Relaxed crystal structures

Sc3SbSe2 (C2/c), relaxed in PBEsol:
{"group": "C2/c", "cell": {"a": 6.79, "b": 11.736, "c": 6.77, "beta": 109.36}, "sites": [["Sc", "4c", 0.25, 0.25, 0], ["Sc", "8f", 0.2289, 0.0897, 0.4936], ["Sb", "4e", 0, 0.5776, 0.25], ["Se", "4e", 0, 0.2562, 0.25], ["Se", "4e", 0, 0.9157, 0.25]]}

Sc5AsSe4 (R-3m), relaxed in r2SCAN:
{"group": "R-3m", "cell": {"a": 3.864, "c": 47.351}, "sites": [["As", "3a", 0, 0, 0], ["Sc", "6c", 0, 0, 0.1006], ["Se", "6c", 0, 0, 0.1999], ["Sc", "6c", 0, 0, 0.3018], ["Se", "6c", 0, 0, 0.4002], ["Sc", "3b", 0, 0, 0.5]]}

Sc4As3S (R-3m), relaxed in r2SCAN:
{"group": "R-3m", "cell": {"a": 3.829, "c": 37.49}, "sites": [["S", "3a", 0, 0, 0], ["Sc", "6c", 0, 0, 0.1247], ["As", "6c", 0, 0, 0.2515], ["Sc", "6c", 0, 0, 0.3745], ["As", "3b", 0, 0, 0.5]]}

Sc2AsS (R-3m), relaxed in LDA:
{"group": "R-3m", "cell": {"a": 3.7, "c": 18.097}, "sites": [["Sc", "6c", 0, 0, 0.2482], ["As", "3a", 0, 0, 0], ["S", "3b", 0, 0, 0.5]]}
